Relaxed structures from a DFT study of these cases:
- MoF6 adsorbed on a full inhibitor layer of aniline (bound by aniline → C6H6N* + ½ H2; 4.5 per nm²) on bare TiN(100)
- the reaction MoF6 → MoF5* + F* at a full inhibitor layer of aniline (bound by aniline → C6H6N* + ½ H2; 4.5 per nm²) on bare TiN(100)
- the reaction MoF6 → MoF6* (between the inhibitors) at a full inhibitor layer of aniline (bound by aniline → C6H6N* + ½ H2; 4.5 per nm²) on bare TiN(100)
- the reaction [C6H5N]H* + MoF6 → [C6H5N]MoF5* + HF at a full inhibitor layer of aniline (bound by aniline → C6H6N* + ½ H2; 4.5 per nm²) on bare TiN(100)
- MoF6 adsorbed on a full inhibitor layer of aniline (bound by aniline → C6H6N* + ½ H2; 4.5 per nm²), less one molecule per cell, on bare TiN(100)
- the reaction MoF6 → MoF5* + F* at a full inhibitor layer of aniline (bound by aniline → C6H6N* + ½ H2; 4.5 per nm²), less one molecule per cell, on bare TiN(100)
- the reaction MoF6 → MoF6* (between the inhibitors) at a full inhibitor layer of aniline (bound by aniline → C6H6N* + ½ H2; 4.5 per nm²), less one molecule per cell, on bare TiN(100)
- the reaction [C6H5N]H* + MoF6 → [C6H5N]MoF5* + HF at a full inhibitor layer of aniline (bound by aniline → C6H6N* + ½ H2; 4.5 per nm²), less one molecule per cell, on bare TiN(100)

They can include metastable forms and reference structures, such as a clean host or a free molecule. Learned potentials proposed many of the starting structures, and made any amorphous part.

A slab (C48F6H48MoN88Ti80), relaxed in r2SCAN+rVV10 with the first 80 atoms held:
271
Lattice="13.3585 0 0 0 13.3585 0 0 0 30" pbc="T T F"
N 0 0 6
N 6.679 0 6
Ti 4.676 0.668 6
Ti 11.355 0.668 6
N 2.672 1.336 6
N 9.351 1.336 6
Ti 0.668 2.004 6
Ti 7.347 2.004 6
N 5.343 2.672 6
N 12.023 2.672 6
Ti 3.34 3.34 6
Ti 10.019 3.34 6
N 1.336 4.008 6
N 8.015 4.008 6
Ti 6.011 4.676 6
Ti 12.691 4.676 6
N 4.008 5.343 6
N 10.687 5.343 6
Ti 2.004 6.011 6
Ti 8.683 6.011 6
N 0 6.679 6
N 6.679 6.679 6
Ti 4.676 7.347 6
Ti 11.355 7.347 6
N 2.672 8.015 6
N 9.351 8.015 6
Ti 0.668 8.683 6
Ti 7.347 8.683 6
N 5.343 9.351 6
N 12.023 9.351 6
Ti 3.34 10.019 6
Ti 10.019 10.019 6
N 1.336 10.687 6
N 8.015 10.687 6
Ti 6.011 11.355 6
Ti 12.691 11.355 6
N 4.008 12.023 6
N 10.687 12.023 6
Ti 2.004 12.691 6
Ti 8.683 12.691 6
Ti 0 0 8.112
Ti 6.679 0 8.112
N 4.676 0.668 8.112
N 11.355 0.668 8.112
Ti 2.672 1.336 8.112
Ti 9.351 1.336 8.112
N 0.668 2.004 8.112
N 7.347 2.004 8.112
Ti 5.343 2.672 8.112
Ti 12.023 2.672 8.112
N 3.34 3.34 8.112
N 10.019 3.34 8.112
Ti 1.336 4.008 8.112
Ti 8.015 4.008 8.112
N 6.011 4.676 8.112
N 12.691 4.676 8.112
Ti 4.008 5.343 8.112
Ti 10.687 5.343 8.112
N 2.004 6.011 8.112
N 8.683 6.011 8.112
Ti 0 6.679 8.112
Ti 6.679 6.679 8.112
N 4.676 7.347 8.112
N 11.355 7.347 8.112
Ti 2.672 8.015 8.112
Ti 9.351 8.015 8.112
N 0.668 8.683 8.112
N 7.347 8.683 8.112
Ti 5.343 9.351 8.112
Ti 12.023 9.351 8.112
N 3.34 10.019 8.112
N 10.019 10.019 8.112
Ti 1.336 10.687 8.112
Ti 8.015 10.687 8.112
N 6.011 11.355 8.112
N 12.691 11.355 8.112
Ti 4.008 12.023 8.112
Ti 10.687 12.023 8.112
N 2.004 12.691 8.112
N 8.683 12.691 8.112
Ti 4.699 0.651 10.223
Ti 11.379 0.651 10.221
N 2.678 1.329 10.238
N 9.357 1.33 10.238
Ti 0.671 2.003 10.23
Ti 7.35 2.002 10.23
N 5.338 2.678 10.242
N 12.017 2.679 10.243
Ti 3.311 3.354 10.222
Ti 9.99 3.355 10.223
Ti 6.058 4.687 10.229
Ti 12.737 4.688 10.228
Ti 1.96 6.004 10.221
Ti 8.64 6.005 10.222
Ti 4.702 7.33 10.221
Ti 11.38 7.33 10.222
N 2.679 8.009 10.238
N 9.358 8.008 10.239
Ti 0.67 8.681 10.229
Ti 7.35 8.681 10.231
N 5.338 9.357 10.243
N 12.018 9.357 10.242
Ti 3.311 10.035 10.222
Ti 9.99 10.033 10.222
Ti 6.057 11.366 10.229
Ti 12.737 11.366 10.228
N 4.008 12.022 10.25
N 10.687 12.022 10.249
Ti 1.961 12.685 10.221
Ti 8.64 12.684 10.22
N 6.677 0.006 10.257
N 13.356 0.007 10.257
N 1.339 4.002 10.254
N 8.018 4.002 10.254
N 4.008 5.343 10.25
N 10.687 5.343 10.251
N 6.677 6.685 10.258
N 13.356 6.685 10.257
N 1.339 10.681 10.253
N 8.018 10.68 10.254
Ti 2.661 1.341 12.23
Ti 9.343 1.342 12.227
Ti 5.352 2.662 12.225
Ti 12.031 2.662 12.225
Ti 4.003 5.346 12.241
Ti 10.683 5.346 12.241
Ti 2.666 8.022 12.226
Ti 9.342 8.021 12.229
Ti 5.352 9.342 12.226
Ti 12.031 9.341 12.225
Ti 4.002 12.025 12.24
Ti 10.681 12.024 12.24
N 4.646 0.668 12.325
N 11.324 0.669 12.325
N 0.67 2.004 12.327
N 7.35 2.005 12.329
N 3.362 3.332 12.329
N 10.041 3.332 12.334
N 6.006 4.68 12.338
N 12.685 4.681 12.339
N 2.018 6.016 12.324
N 8.696 6.016 12.325
N 4.646 7.348 12.326
N 11.326 7.348 12.327
N 0.672 8.683 12.326
N 7.35 8.683 12.331
N 3.361 10.011 12.333
N 10.042 10.011 12.332
N 6.006 11.359 12.339
N 12.684 11.359 12.335
N 2.015 12.696 12.322
N 8.696 12.695 12.323
Ti 1.369 4.003 12.545
Ti 8.049 4.003 12.544
Ti 6.65 6.671 12.541
Ti 13.332 6.673 12.542
Ti 1.368 10.682 12.542
Ti 8.05 10.682 12.543
Ti 6.652 13.348 12.531
Ti 13.328 13.35 12.53
H 2.957 1.762 14.382
H 9.568 1.755 14.432
H 2.826 8.41 14.435
H 9.583 8.434 14.421
N 6.588 0.169 14.487
N 13.249 0.16 14.485
N 1.433 3.998 14.492
N 8.11 4.027 14.496
N 6.579 6.838 14.495
N 13.271 6.855 14.492
N 1.423 10.716 14.487
N 8.123 10.705 14.496
H 5.119 4.583 14.594
H 11.801 4.608 14.61
H 5.179 11.244 14.604
H 11.822 11.242 14.599
H 0.461 0.954 14.777
H 7.144 0.974 14.774
H 1.029 4.864 14.848
H 7.711 4.906 14.823
H 0.49 7.646 14.779
H 7.152 7.629 14.789
H 1.031 11.602 14.804
H 7.732 11.586 14.827
C 2.503 1.978 15.349
C 9.159 2.023 15.406
C 2.48 8.726 15.418
C 9.173 8.697 15.396
C 1.77 3.166 15.533
C 5.188 5.119 15.536
C 5.238 11.788 15.542
C 11.881 11.788 15.536
C 8.445 3.227 15.56
C 11.884 5.147 15.551
C 5.935 6.311 15.599
C 12.637 6.335 15.604
C 1.781 9.939 15.562
C 8.461 9.901 15.556
C 5.957 12.997 15.594
C 12.605 12.994 15.588
H 3.368 0.227 16.228
H 10.016 0.291 16.326
H 10.042 6.966 16.309
C 2.814 1.139 16.411
H 3.37 7.024 16.363
C 9.476 1.215 16.489
C 9.498 7.887 16.476
C 2.844 7.958 16.514
H 4.12 3.617 16.621
H 4.209 10.269 16.64
H 10.856 10.269 16.638
H 10.828 3.649 16.653
C 4.649 4.558 16.687
C 11.357 4.591 16.709
C 4.712 11.225 16.696
C 11.359 11.225 16.693
C 6.07 0.281 16.842
C 12.721 0.278 16.836
H 6.592 1.23 16.896
H 13.248 1.223 16.89
C 1.408 3.496 16.855
C 8.094 3.598 16.876
C 6.066 6.937 16.854
C 12.785 6.966 16.855
H 6.613 7.871 16.917
H 13.349 7.89 16.914
C 1.466 10.346 16.876
C 8.118 10.268 16.875
H 0.879 4.424 17.039
H 7.561 4.529 17.033
H 7.589 11.202 17.036
H 0.932 11.279 17.019
C 2.438 1.483 17.704
C 9.118 1.601 17.775
C 9.143 8.268 17.765
C 2.544 8.391 17.8
C 1.749 2.676 17.916
C 4.804 5.178 17.922
C 11.534 5.213 17.94
C 4.854 11.86 17.925
C 11.508 11.857 17.922
C 8.434 2.802 17.957
C 5.51 6.377 17.993
C 12.244 6.41 18
C 8.46 9.468 17.951
C 1.848 9.586 17.968
C 5.531 13.076 17.985
C 12.187 13.072 17.981
H 2.69 0.834 18.533
H 9.371 0.972 18.62
H 9.402 7.638 18.606
H 2.846 7.802 18.654
H 4.374 4.738 18.813
H 11.138 4.763 18.842
H 4.444 11.408 18.82
H 11.107 11.402 18.82
H 5.64 0.236 18.931
H 12.305 0.228 18.928
H 1.475 2.974 18.921
H 5.62 6.882 18.946
H 8.154 3.123 18.954
F 1.713 5.606 18.985
H 12.396 6.907 18.951
H 8.183 9.785 18.951
H 1.596 9.925 18.967
F 0.988 7.509 20.619
F 3.429 6.537 20.711
Mo 1.716 5.807 20.837
F 0.007 5.077 20.893
F 2.459 4.107 20.982
F 1.731 6.01 22.669

A slab (C48F6H48MoN88Ti80), relaxed in r2SCAN+rVV10 with the first 80 atoms held:
271
Lattice="13.3585 0 0 0 13.3585 0 0 0 30" pbc="T T F"
N 0 0 6
N 6.679 0 6
Ti 4.676 0.668 6
Ti 11.355 0.668 6
N 2.672 1.336 6
N 9.351 1.336 6
Ti 0.668 2.004 6
Ti 7.347 2.004 6
N 5.343 2.672 6
N 12.023 2.672 6
Ti 3.34 3.34 6
Ti 10.019 3.34 6
N 1.336 4.008 6
N 8.015 4.008 6
Ti 6.011 4.676 6
Ti 12.691 4.676 6
N 4.008 5.343 6
N 10.687 5.343 6
Ti 2.004 6.011 6
Ti 8.683 6.011 6
N 0 6.679 6
N 6.679 6.679 6
Ti 4.676 7.347 6
Ti 11.355 7.347 6
N 2.672 8.015 6
N 9.351 8.015 6
Ti 0.668 8.683 6
Ti 7.347 8.683 6
N 5.343 9.351 6
N 12.023 9.351 6
Ti 3.34 10.019 6
Ti 10.019 10.019 6
N 1.336 10.687 6
N 8.015 10.687 6
Ti 6.011 11.355 6
Ti 12.691 11.355 6
N 4.008 12.023 6
N 10.687 12.023 6
Ti 2.004 12.691 6
Ti 8.683 12.691 6
Ti 0 0 8.112
Ti 6.679 0 8.112
N 4.676 0.668 8.112
N 11.355 0.668 8.112
Ti 2.672 1.336 8.112
Ti 9.351 1.336 8.112
N 0.668 2.004 8.112
N 7.347 2.004 8.112
Ti 5.343 2.672 8.112
Ti 12.023 2.672 8.112
N 3.34 3.34 8.112
N 10.019 3.34 8.112
Ti 1.336 4.008 8.112
Ti 8.015 4.008 8.112
N 6.011 4.676 8.112
N 12.691 4.676 8.112
Ti 4.008 5.343 8.112
Ti 10.687 5.343 8.112
N 2.004 6.011 8.112
N 8.683 6.011 8.112
Ti 0 6.679 8.112
Ti 6.679 6.679 8.112
N 4.676 7.347 8.112
N 11.355 7.347 8.112
Ti 2.672 8.015 8.112
Ti 9.351 8.015 8.112
N 0.668 8.683 8.112
N 7.347 8.683 8.112
Ti 5.343 9.351 8.112
Ti 12.023 9.351 8.112
N 3.34 10.019 8.112
N 10.019 10.019 8.112
Ti 1.336 10.687 8.112
Ti 8.015 10.687 8.112
N 6.011 11.355 8.112
N 12.691 11.355 8.112
Ti 4.008 12.023 8.112
Ti 10.687 12.023 8.112
N 2.004 12.691 8.112
N 8.683 12.691 8.112
Ti 4.699 0.651 10.223
Ti 11.379 0.651 10.221
N 2.678 1.33 10.238
N 9.357 1.33 10.238
Ti 0.671 2.003 10.23
Ti 7.35 2.002 10.23
N 5.338 2.678 10.242
N 12.017 2.679 10.242
Ti 3.31 3.354 10.222
Ti 9.99 3.355 10.223
Ti 6.058 4.687 10.228
Ti 12.737 4.688 10.228
N 4.008 5.343 10.25
Ti 1.96 6.005 10.22
Ti 8.64 6.006 10.222
Ti 4.702 7.33 10.221
Ti 11.38 7.33 10.222
N 2.679 8.009 10.239
N 9.358 8.009 10.239
Ti 0.67 8.681 10.229
Ti 7.35 8.681 10.231
N 5.338 9.357 10.243
N 12.017 9.357 10.242
Ti 3.31 10.035 10.222
Ti 9.989 10.033 10.223
Ti 6.057 11.366 10.229
Ti 12.736 11.366 10.228
N 10.687 12.022 10.249
Ti 1.961 12.686 10.221
Ti 8.64 12.684 10.22
N 6.677 0.006 10.257
N 13.355 0.007 10.256
N 1.338 4.002 10.253
N 8.018 4.002 10.254
N 10.687 5.343 10.25
N 6.677 6.685 10.258
N 13.356 6.685 10.257
N 1.339 10.681 10.253
N 8.018 10.681 10.255
N 4.007 12.023 10.25
Ti 2.66 1.342 12.231
Ti 9.342 1.342 12.227
Ti 5.352 2.662 12.224
Ti 12.031 2.662 12.225
Ti 4.003 5.346 12.24
Ti 10.683 5.346 12.241
Ti 2.666 8.022 12.226
Ti 9.342 8.021 12.229
Ti 5.352 9.342 12.226
Ti 12.031 9.341 12.225
Ti 4.002 12.025 12.24
Ti 10.681 12.025 12.24
N 4.646 0.669 12.325
N 11.324 0.669 12.324
N 0.669 2.004 12.327
N 7.35 2.005 12.328
N 3.362 3.333 12.328
N 10.041 3.332 12.334
N 6.006 4.681 12.338
N 12.686 4.682 12.339
N 2.018 6.016 12.324
N 8.696 6.016 12.325
N 4.646 7.348 12.326
N 11.326 7.348 12.327
N 0.672 8.683 12.326
N 7.35 8.683 12.331
N 3.361 10.011 12.334
N 10.042 10.011 12.332
N 6.006 11.359 12.34
N 12.684 11.359 12.335
N 2.014 12.696 12.322
N 8.695 12.695 12.323
Ti 1.37 4.004 12.544
Ti 8.049 4.004 12.543
Ti 6.649 6.671 12.543
Ti 13.332 6.673 12.543
Ti 1.368 10.682 12.543
Ti 8.05 10.682 12.543
Ti 6.652 13.348 12.532
Ti 13.328 13.351 12.53
H 2.976 1.771 14.378
H 9.568 1.757 14.43
H 2.822 8.409 14.448
H 9.584 8.432 14.42
N 6.588 0.17 14.487
N 13.246 0.16 14.486
N 1.434 3.996 14.491
N 8.108 4.026 14.496
N 6.575 6.839 14.495
N 13.273 6.856 14.492
N 1.422 10.718 14.487
N 8.122 10.702 14.496
H 5.111 4.586 14.592
H 11.796 4.614 14.601
H 5.182 11.243 14.607
H 11.821 11.24 14.597
H 0.458 0.954 14.778
H 7.145 0.975 14.773
H 1.028 4.859 14.85
H 7.708 4.905 14.824
H 0.493 7.645 14.781
H 7.149 7.629 14.79
H 1.027 11.604 14.801
H 7.729 11.582 14.829
C 2.509 1.975 15.341
C 9.157 2.022 15.404
C 2.479 8.733 15.43
C 9.174 8.694 15.395
C 1.769 3.159 15.528
C 5.187 5.118 15.537
C 11.882 5.147 15.545
C 5.241 11.789 15.544
C 11.878 11.787 15.534
C 8.443 3.226 15.559
C 5.934 6.309 15.6
C 12.64 6.332 15.604
C 1.78 9.947 15.566
C 8.46 9.897 15.555
C 5.958 12.999 15.595
C 12.6 12.994 15.587
H 3.374 0.222 16.215
H 10.013 0.288 16.321
H 10.046 6.964 16.306
C 2.814 1.13 16.401
H 3.371 7.038 16.388
C 9.473 1.212 16.486
C 9.5 7.884 16.474
C 2.844 7.973 16.532
H 4.127 3.61 16.623
H 10.824 3.645 16.64
H 4.213 10.271 16.645
H 10.855 10.266 16.635
C 4.656 4.551 16.689
C 11.356 4.585 16.701
C 4.715 11.227 16.7
C 11.355 11.223 16.69
C 6.07 0.286 16.841
C 12.711 0.279 16.835
C 1.396 3.479 16.85
H 6.59 1.235 16.894
H 13.234 1.226 16.889
C 8.093 3.595 16.876
C 6.069 6.932 16.857
C 12.792 6.955 16.858
H 0.002 7.876 16.922
H 6.614 7.867 16.92
C 8.119 10.263 16.875
C 1.466 10.363 16.877
H 0.863 4.403 17.035
H 7.562 4.527 17.034
H 7.59 11.197 17.038
H 0.932 11.298 17.014
C 2.428 1.464 17.693
C 9.116 1.596 17.773
C 9.147 8.263 17.763
C 2.546 8.416 17.815
C 1.733 2.653 17.908
C 4.821 5.164 17.926
C 11.537 5.2 17.935
C 4.857 11.864 17.928
C 11.502 11.855 17.92
C 8.434 2.798 17.955
C 5.524 6.365 17.997
C 12.252 6.394 18.001
C 8.463 9.464 17.951
C 1.849 9.612 17.975
C 5.532 13.082 17.986
C 12.177 13.072 17.979
H 2.675 0.81 18.519
H 9.368 0.967 18.616
H 9.408 7.633 18.604
H 2.85 7.835 18.673
H 4.402 4.716 18.817
H 11.143 4.745 18.835
H 4.446 11.414 18.823
H 11.101 11.398 18.817
H 5.638 0.244 18.93
H 12.293 0.228 18.926
H 1.448 2.942 18.912
F 1.793 5.622 18.922
H 8.154 3.118 18.953
H 5.638 6.867 18.951
H 12.409 6.884 18.955
H 8.188 9.78 18.951
H 1.599 9.96 18.971
F 0.906 7.376 20.642
F 3.423 6.605 20.702
F 0.136 4.849 20.78
Mo 1.774 5.732 20.782
F 2.663 4.096 20.857
F 1.757 5.847 22.622

A slab (C48F6H48MoN88Ti80, net moment 0.7 μB), relaxed in r2SCAN+rVV10 with the first 80 atoms held:
271
Lattice="13.3585 0 0 0 13.3585 0 0 0 30" pbc="T T F"
N 0 0 6
N 6.679 0 6
Ti 4.676 0.668 6
Ti 11.355 0.668 6
N 2.672 1.336 6
N 9.351 1.336 6
Ti 0.668 2.004 6
Ti 7.347 2.004 6
N 5.343 2.672 6
N 12.023 2.672 6
Ti 3.34 3.34 6
Ti 10.019 3.34 6
N 1.336 4.008 6
N 8.015 4.008 6
Ti 6.011 4.676 6
Ti 12.691 4.676 6
N 4.008 5.343 6
N 10.687 5.343 6
Ti 2.004 6.011 6
Ti 8.683 6.011 6
N 0 6.679 6
N 6.679 6.679 6
Ti 4.676 7.347 6
Ti 11.355 7.347 6
N 2.672 8.015 6
N 9.351 8.015 6
Ti 0.668 8.683 6
Ti 7.347 8.683 6
N 5.343 9.351 6
N 12.023 9.351 6
Ti 3.34 10.019 6
Ti 10.019 10.019 6
N 1.336 10.687 6
N 8.015 10.687 6
Ti 6.011 11.355 6
Ti 12.691 11.355 6
N 4.008 12.023 6
N 10.687 12.023 6
Ti 2.004 12.691 6
Ti 8.683 12.691 6
Ti 0 0 8.112
Ti 6.679 0 8.112
N 4.676 0.668 8.112
N 11.355 0.668 8.112
Ti 2.672 1.336 8.112
Ti 9.351 1.336 8.112
N 0.668 2.004 8.112
N 7.347 2.004 8.112
Ti 5.343 2.672 8.112
Ti 12.023 2.672 8.112
N 3.34 3.34 8.112
N 10.019 3.34 8.112
Ti 1.336 4.008 8.112
Ti 8.015 4.008 8.112
N 6.011 4.676 8.112
N 12.691 4.676 8.112
Ti 4.008 5.343 8.112
Ti 10.687 5.343 8.112
N 2.004 6.011 8.112
N 8.683 6.011 8.112
Ti 0 6.679 8.112
Ti 6.679 6.679 8.112
N 4.676 7.347 8.112
N 11.355 7.347 8.112
Ti 2.672 8.015 8.112
Ti 9.351 8.015 8.112
N 0.668 8.683 8.112
N 7.347 8.683 8.112
Ti 5.343 9.351 8.112
Ti 12.023 9.351 8.112
N 3.34 10.019 8.112
N 10.019 10.019 8.112
Ti 1.336 10.687 8.112
Ti 8.015 10.687 8.112
N 6.011 11.355 8.112
N 12.691 11.355 8.112
Ti 4.008 12.023 8.112
Ti 10.687 12.023 8.112
N 2.004 12.691 8.112
N 8.683 12.691 8.112
Ti 4.699 0.651 10.223
Ti 11.379 0.651 10.221
N 2.678 1.33 10.238
N 9.357 1.33 10.239
Ti 0.671 2.003 10.23
Ti 7.35 2.003 10.23
N 5.338 2.678 10.243
N 12.017 2.679 10.243
Ti 3.31 3.354 10.222
Ti 9.99 3.355 10.223
Ti 6.058 4.687 10.229
Ti 12.737 4.688 10.228
Ti 1.96 6.005 10.221
Ti 8.64 6.005 10.222
Ti 4.702 7.33 10.222
Ti 11.38 7.33 10.222
N 2.679 8.009 10.239
N 9.358 8.008 10.239
Ti 0.671 8.681 10.229
Ti 7.35 8.681 10.231
N 5.338 9.357 10.243
N 12.017 9.357 10.242
Ti 3.31 10.035 10.222
Ti 9.989 10.033 10.222
Ti 6.057 11.366 10.229
Ti 12.736 11.366 10.227
N 10.687 12.022 10.25
Ti 1.961 12.685 10.221
Ti 8.64 12.684 10.221
N 6.677 0.006 10.257
N 13.356 0.007 10.256
N 1.338 4.002 10.254
N 8.018 4.002 10.255
N 4.008 5.343 10.251
N 10.687 5.343 10.251
N 6.677 6.686 10.258
N 13.357 6.685 10.257
N 1.339 10.681 10.252
N 8.018 10.68 10.255
N 4.007 12.022 10.25
Ti 2.66 1.342 12.231
Ti 9.342 1.342 12.228
Ti 5.352 2.662 12.225
Ti 12.031 2.662 12.226
Ti 4.003 5.346 12.242
Ti 10.683 5.346 12.243
Ti 2.666 8.022 12.227
Ti 9.342 8.021 12.229
Ti 5.352 9.342 12.226
Ti 12.031 9.341 12.225
Ti 4.002 12.025 12.241
Ti 10.681 12.024 12.24
N 4.646 0.669 12.325
N 11.324 0.669 12.324
N 0.669 2.004 12.326
N 7.35 2.005 12.328
N 3.362 3.333 12.329
N 10.041 3.332 12.334
N 6.006 4.68 12.337
N 12.685 4.682 12.338
N 2.018 6.016 12.324
N 8.696 6.016 12.325
N 4.646 7.348 12.326
N 11.326 7.348 12.326
N 0.672 8.684 12.325
N 7.35 8.683 12.33
N 3.361 10.011 12.332
N 10.042 10.01 12.331
N 6.006 11.359 12.339
N 12.683 11.36 12.334
N 2.015 12.697 12.321
N 8.696 12.694 12.323
Ti 1.369 4.004 12.546
Ti 8.049 4.003 12.545
Ti 6.65 6.671 12.544
Ti 13.332 6.673 12.544
Ti 1.368 10.683 12.544
Ti 8.05 10.682 12.544
Ti 6.652 13.349 12.533
Ti 13.328 13.35 12.532
H 2.961 1.758 14.379
H 9.569 1.755 14.431
H 2.835 8.419 14.43
H 9.586 8.432 14.421
N 6.587 0.169 14.487
N 13.247 0.159 14.485
N 1.431 3.993 14.491
N 8.108 4.024 14.496
N 6.576 6.836 14.495
N 13.271 6.853 14.491
N 1.424 10.718 14.486
N 8.121 10.701 14.496
H 5.118 4.578 14.59
H 11.799 4.607 14.608
H 5.178 11.243 14.602
H 11.82 11.24 14.599
H 0.462 0.951 14.778
H 7.145 0.972 14.775
H 1.028 4.858 14.849
H 7.707 4.902 14.825
H 0.494 7.64 14.78
H 7.151 7.625 14.792
H 1.033 11.605 14.805
H 7.73 11.582 14.829
C 2.501 1.971 15.344
C 9.158 2.02 15.405
C 2.482 8.728 15.413
C 9.173 8.693 15.396
C 1.768 3.158 15.53
C 5.186 5.114 15.533
C 11.88 5.146 15.548
C 5.237 11.786 15.54
C 11.879 11.788 15.536
C 8.443 3.223 15.56
C 5.93 6.307 15.598
C 12.634 6.333 15.603
C 1.781 9.939 15.56
C 8.459 9.896 15.555
C 5.955 12.996 15.594
C 12.602 12.994 15.588
H 3.366 0.219 16.222
H 10.015 0.287 16.324
H 10.042 6.962 16.309
C 2.811 1.131 16.406
H 3.373 7.024 16.356
C 9.475 1.211 16.487
C 9.496 7.883 16.475
C 2.845 7.957 16.507
H 4.116 3.611 16.616
H 4.208 10.267 16.638
H 10.856 10.267 16.639
H 10.827 3.647 16.652
C 4.644 4.553 16.683
C 11.355 4.589 16.708
C 4.71 11.223 16.695
C 11.357 11.224 16.693
C 6.067 0.28 16.842
C 12.718 0.278 16.835
H 6.588 1.228 16.897
H 13.244 1.224 16.888
C 1.404 3.487 16.852
C 8.092 3.593 16.876
C 6.057 6.933 16.854
C 12.784 6.963 16.853
H 6.603 7.868 16.917
H 13.351 7.886 16.913
C 1.465 10.343 16.874
C 8.114 10.262 16.874
H 0.878 4.415 17.037
H 7.559 4.525 17.033
H 7.584 11.195 17.036
H 0.93 11.276 17.019
C 2.435 1.474 17.699
C 9.116 1.596 17.774
C 9.14 8.262 17.764
C 2.543 8.387 17.794
C 1.747 2.667 17.913
C 4.795 5.173 17.918
C 11.535 5.211 17.939
C 4.852 11.857 17.924
C 11.507 11.857 17.922
C 8.433 2.798 17.956
C 5.499 6.373 17.991
C 12.246 6.407 18
C 8.456 9.461 17.951
C 1.846 9.58 17.965
C 5.528 13.074 17.984
C 12.184 13.073 17.981
H 2.688 0.825 18.528
H 9.37 0.968 18.618
H 9.399 7.632 18.605
H 2.843 7.797 18.648
H 4.361 4.735 18.808
H 11.146 4.759 18.843
H 4.441 11.405 18.818
H 11.108 11.4 18.819
H 5.634 0.234 18.93
H 12.303 0.23 18.927
H 1.477 2.967 18.919
F 1.731 5.616 18.918
H 5.602 6.878 18.944
H 8.178 9.777 18.95
H 8.153 3.118 18.953
H 12.405 6.9 18.952
H 1.591 9.912 18.965
F 0.973 7.516 20.533
F 3.423 6.537 20.634
F 13.346 5.063 20.812
Mo 1.704 5.8 20.773
F 2.467 4.09 20.9
F 1.675 5.98 22.601
